Relaxed structures from a DFT study of CCHCHCCHC adsorbed on Rh(111)

They can include metastable forms and reference structures, such as a clean host or a free molecule. Learned potentials proposed many of the starting structures, and made any amorphous part.

A slab (C6H3Rh64), relaxed in rev-vdW-DF2 with the first 32 atoms held:
73
Lattice="10.7803 0 0 -5.3901 9.336 0 0 0 25" pbc="T T F"
Rh 0 1.556 6
Rh 2.695 1.556 6
Rh 5.39 1.556 6
Rh 8.085 1.556 6
Rh -1.347 3.89 6
Rh 1.347 3.89 6
Rh 4.043 3.89 6
Rh 6.738 3.89 6
Rh -2.695 6.224 6
Rh 0 6.224 6
Rh 2.695 6.224 6
Rh 5.39 6.224 6
Rh -4.043 8.558 6
Rh -1.348 8.558 6
Rh 1.348 8.558 6
Rh 4.043 8.558 6
Rh 1.347 0.778 8.2
Rh 4.043 0.778 8.2
Rh 6.738 0.778 8.2
Rh 9.433 0.778 8.2
Rh 0 3.112 8.2
Rh 2.695 3.112 8.2
Rh 5.39 3.112 8.2
Rh 8.085 3.112 8.2
Rh -1.347 5.446 8.2
Rh 1.347 5.446 8.2
Rh 4.043 5.446 8.2
Rh 6.738 5.446 8.2
Rh -2.695 7.78 8.2
Rh 0 7.78 8.2
Rh 2.695 7.78 8.2
Rh 5.39 7.78 8.2
Rh 1.343 2.351 10.349
Rh 2.681 0.002 10.358
Rh 5.39 0.002 10.356
Rh -1.35 2.337 10.35
Rh 4.04 2.346 10.358
Rh 6.74 2.337 10.382
Rh -0.006 4.661 10.373
Rh 2.693 4.681 10.368
Rh 5.389 4.68 10.366
Rh 8.084 4.662 10.374
Rh -1.356 6.999 10.371
Rh 1.344 7.015 10.366
Rh 4.039 7.012 10.369
Rh 6.724 7.006 10.372
Rh 2.699 9.331 10.383
Rh 5.374 9.334 10.373
Rh 2.699 1.562 12.532
Rh 5.352 1.561 12.53
Rh 1.372 3.914 12.528
Rh 4.032 3.868 12.526
Rh 6.687 3.919 12.538
Rh -2.704 6.219 12.546
Rh -0.024 6.213 12.54
Rh -4.006 8.568 12.534
Rh -1.366 8.559 12.526
Rh 1.264 8.564 12.536
Rh 0.086 1.533 12.557
Rh 7.992 1.546 12.583
Rh 2.637 6.214 12.59
Rh 5.407 6.22 12.637
Rh -1.361 3.92 12.662
Rh 4.039 8.603 12.734
C -1.288 2.277 13.733
C 4.006 6.905 13.843
C 9.028 0.025 14.561
C 8.85 1.432 14.702
C 3.689 7.08 15.221
H 8.332 1.856 15.574
C 3.461 8.396 15.586
H 3.625 6.232 15.908
H 3.199 8.688 16.609

A slab (C6H3Rh64), relaxed in rev-vdW-DF2 with the first 32 atoms held:
73
Lattice="10.7803 0 0 -5.3901 9.336 0 0 0 25" pbc="T T F"
Rh 0 1.556 6
Rh 2.695 1.556 6
Rh 5.39 1.556 6
Rh 8.085 1.556 6
Rh -1.347 3.89 6
Rh 1.347 3.89 6
Rh 4.043 3.89 6
Rh 6.738 3.89 6
Rh -2.695 6.224 6
Rh 0 6.224 6
Rh 2.695 6.224 6
Rh 5.39 6.224 6
Rh -4.043 8.558 6
Rh -1.348 8.558 6
Rh 1.348 8.558 6
Rh 4.043 8.558 6
Rh 1.347 0.778 8.2
Rh 4.043 0.778 8.2
Rh 6.738 0.778 8.2
Rh 9.433 0.778 8.2
Rh 0 3.112 8.2
Rh 2.695 3.112 8.2
Rh 5.39 3.112 8.2
Rh 8.085 3.112 8.2
Rh -1.347 5.446 8.2
Rh 1.347 5.446 8.2
Rh 4.043 5.446 8.2
Rh 6.738 5.446 8.2
Rh -2.695 7.78 8.2
Rh 0 7.78 8.2
Rh 2.695 7.78 8.2
Rh 5.39 7.78 8.2
Rh -2.695 4.684 10.349
Rh 2.682 0.015 10.375
Rh 5.388 0.007 10.353
Rh 8.07 0 10.378
Rh 1.363 2.322 10.383
Rh 4.038 2.325 10.368
Rh 6.734 2.34 10.37
Rh 9.432 2.333 10.363
Rh 0.003 4.675 10.358
Rh 2.691 4.671 10.371
Rh 5.389 4.671 10.353
Rh -1.358 7.025 10.381
Rh 1.347 7.018 10.369
Rh 4.043 6.992 10.377
Rh 6.73 6.997 10.373
Rh 5.38 9.332 10.373
Rh -0.007 1.55 12.539
Rh 8.137 1.569 12.532
Rh -1.343 3.895 12.536
Rh 1.3 3.893 12.528
Rh -2.679 6.235 12.524
Rh -0.015 6.196 12.521
Rh 2.639 6.25 12.536
Rh -4.102 8.537 12.537
Rh 5.452 1.622 12.628
Rh 3.934 3.896 12.555
Rh 6.823 3.873 12.591
Rh -1.431 8.543 12.576
Rh 4.021 8.546 12.552
Rh 2.636 1.531 12.722
Rh 5.374 6.24 12.685
Rh 1.354 8.542 12.673
C 5.439 4.587 13.773
C -0.039 9.331 13.795
C 4.444 2.417 14.194
C 4.606 3.777 14.628
C 4.205 0.042 14.651
C 3.582 1.37 14.723
H -1.447 8.595 15.369
H 2.857 1.578 15.522
H 4.052 4.187 15.482

A slab (C6H3Rh64), relaxed in rev-vdW-DF2 with the first 32 atoms held:
73
Lattice="10.7803 0 0 -5.3901 9.336 0 0 0 25" pbc="T T F"
Rh 0 1.556 6
Rh 2.695 1.556 6
Rh 5.39 1.556 6
Rh 8.085 1.556 6
Rh -1.347 3.89 6
Rh 1.347 3.89 6
Rh 4.043 3.89 6
Rh 6.738 3.89 6
Rh -2.695 6.224 6
Rh 0 6.224 6
Rh 2.695 6.224 6
Rh 5.39 6.224 6
Rh -4.043 8.558 6
Rh -1.348 8.558 6
Rh 1.348 8.558 6
Rh 4.043 8.558 6
Rh 1.347 0.778 8.2
Rh 4.043 0.778 8.2
Rh 6.738 0.778 8.2
Rh 9.433 0.778 8.2
Rh 0 3.112 8.2
Rh 2.695 3.112 8.2
Rh 5.39 3.112 8.2
Rh 8.085 3.112 8.2
Rh -1.347 5.446 8.2
Rh 1.347 5.446 8.2
Rh 4.043 5.446 8.2
Rh 6.738 5.446 8.2
Rh -2.695 7.78 8.2
Rh 0 7.78 8.2
Rh 2.695 7.78 8.2
Rh 5.39 7.78 8.2
Rh 6.739 6.998 10.344
Rh 2.691 0.005 10.379
Rh 5.386 0.009 10.368
Rh 8.097 0.001 10.388
Rh 1.337 2.322 10.373
Rh 4.029 2.335 10.372
Rh 6.73 2.345 10.381
Rh 9.423 2.33 10.37
Rh -0.008 4.665 10.361
Rh 2.69 4.672 10.363
Rh 5.381 4.669 10.374
Rh 8.071 4.665 10.367
Rh -1.355 7.012 10.352
Rh 1.342 7.013 10.357
Rh 4.037 7.03 10.385
Rh 5.393 9.326 10.358
Rh 5.353 1.571 12.537
Rh 8.029 1.588 12.536
Rh -1.323 3.865 12.532
Rh 1.33 3.922 12.53
Rh 3.973 3.86 12.527
Rh -0.02 6.22 12.528
Rh 2.635 6.228 12.522
Rh -1.311 8.521 12.531
Rh 1.33 8.566 12.539
Rh -0.096 1.564 12.596
Rh -2.641 6.181 12.604
Rh 5.273 6.215 12.566
Rh 2.694 1.549 12.676
Rh 6.722 3.879 12.708
Rh -3.976 8.493 12.652
Rh 3.977 8.578 12.709
C 1.313 0.786 13.826
C 6.757 5.528 13.826
C 5.753 7.713 14.194
C 5.89 6.346 14.632
C 0.154 0.753 14.661
C 4.902 8.768 14.723
H -0.104 1.532 15.384
H 5.31 5.946 15.474
H 4.171 8.569 15.518

A slab (C6H3Rh64), relaxed in rev-vdW-DF2 with the first 32 atoms held:
73
Lattice="10.7803 0 0 -5.3901 9.336 0 0 0 25" pbc="T T F"
Rh 0 1.556 6
Rh 2.695 1.556 6
Rh 5.39 1.556 6
Rh 8.085 1.556 6
Rh -1.347 3.89 6
Rh 1.347 3.89 6
Rh 4.043 3.89 6
Rh 6.738 3.89 6
Rh -2.695 6.224 6
Rh 0 6.224 6
Rh 2.695 6.224 6
Rh 5.39 6.224 6
Rh -4.043 8.558 6
Rh -1.348 8.558 6
Rh 1.348 8.558 6
Rh 4.043 8.558 6
Rh 1.347 0.778 8.2
Rh 4.043 0.778 8.2
Rh 6.738 0.778 8.2
Rh 9.433 0.778 8.2
Rh 0 3.112 8.2
Rh 2.695 3.112 8.2
Rh 5.39 3.112 8.2
Rh 8.085 3.112 8.2
Rh -1.347 5.446 8.2
Rh 1.347 5.446 8.2
Rh 4.043 5.446 8.2
Rh 6.738 5.446 8.2
Rh -2.695 7.78 8.2
Rh 0 7.78 8.2
Rh 2.695 7.78 8.2
Rh 5.39 7.78 8.2
Rh -4.048 7.017 10.341
Rh 2.678 9.332 10.349
Rh -0.002 0.006 10.358
Rh 1.348 2.335 10.373
Rh 4.056 2.331 10.377
Rh 6.731 2.334 10.357
Rh 9.42 2.345 10.365
Rh -2.688 4.667 10.369
Rh -0.021 4.672 10.377
Rh 2.688 4.662 10.361
Rh 5.397 4.664 10.38
Rh -1.358 7.011 10.352
Rh 1.334 7.011 10.358
Rh 4.035 7 10.357
Rh -2.689 9.333 10.373
Rh 0.002 9.334 10.394
Rh 2.718 1.546 12.55
Rh 0.016 1.555 12.541
Rh 1.337 3.876 12.544
Rh 3.996 3.914 12.529
Rh 2.69 6.22 12.53
Rh 5.359 6.255 12.529
Rh 1.378 8.531 12.528
Rh 4.044 8.546 12.534
Rh -4.08 8.589 12.52
Rh 8.172 1.492 12.557
Rh 6.69 3.978 12.611
Rh 0.055 6.178 12.578
Rh -2.759 6.252 12.55
Rh 5.374 1.551 12.681
Rh -1.346 3.854 12.675
Rh -1.351 8.582 12.676
C 6.864 2.287 13.752
C -1.348 6.919 13.766
C 8.328 4.18 14.362
C 7.215 3.327 14.678
C -1.446 6.389 15.095
C -2.014 5.155 15.34
H 6.593 3.531 15.561
H -1.104 7 15.938
H -2.133 4.855 16.389

A slab (C6H3Rh64), relaxed in rev-vdW-DF2 with the first 32 atoms held:
73
Lattice="10.7803 0 0 -5.3901 9.336 0 0 0 25" pbc="T T F"
Rh 0 1.556 6
Rh 2.695 1.556 6
Rh 5.39 1.556 6
Rh 8.085 1.556 6
Rh -1.347 3.89 6
Rh 1.347 3.89 6
Rh 4.043 3.89 6
Rh 6.738 3.89 6
Rh -2.695 6.224 6
Rh 0 6.224 6
Rh 2.695 6.224 6
Rh 5.39 6.224 6
Rh -4.043 8.558 6
Rh -1.348 8.558 6
Rh 1.348 8.558 6
Rh 4.043 8.558 6
Rh 1.347 0.778 8.2
Rh 4.043 0.778 8.2
Rh 6.738 0.778 8.2
Rh 9.433 0.778 8.2
Rh 0 3.112 8.2
Rh 2.695 3.112 8.2
Rh 5.39 3.112 8.2
Rh 8.085 3.112 8.2
Rh -1.347 5.446 8.2
Rh 1.347 5.446 8.2
Rh 4.043 5.446 8.2
Rh 6.738 5.446 8.2
Rh -2.695 7.78 8.2
Rh 0 7.78 8.2
Rh 2.695 7.78 8.2
Rh 5.39 7.78 8.2
Rh 2.682 0.002 10.37
Rh 5.399 0.009 10.373
Rh 8.079 0.002 10.36
Rh 1.344 2.335 10.354
Rh 4.049 2.335 10.362
Rh 6.73 2.336 10.363
Rh 9.429 2.336 10.362
Rh 0 4.678 10.359
Rh 2.714 4.666 10.383
Rh 5.395 4.673 10.365
Rh 8.077 4.672 10.371
Rh -1.356 7.011 10.361
Rh 1.365 7.003 10.361
Rh 4.038 7.001 10.386
Rh 6.725 6.994 10.375
Rh 5.368 9.329 10.371
Rh 2.657 1.541 12.528
Rh 0.037 1.572 12.514
Rh -1.325 3.922 12.531
Rh 1.322 3.895 12.529
Rh -2.681 6.248 12.525
Rh -0.017 6.236 12.531
Rh 2.642 6.209 12.528
Rh -4.075 8.551 12.547
Rh -1.372 8.566 12.534
Rh 5.325 1.543 12.61
Rh 8.158 1.611 12.572
Rh 3.968 3.862 12.601
Rh 6.795 3.869 12.649
Rh 1.262 8.536 12.611
Rh 5.375 6.272 12.668
Rh 4.038 8.551 12.672
C 7.957 0.009 13.793
C 5.353 4.712 13.81
C 5.949 2.501 14.235
C 4.993 3.586 14.593
C 8.03 1.072 14.758
C 7.124 2.159 14.957
H 8.92 1.088 15.397
H 4.328 3.564 15.464
H 7.419 2.855 15.755
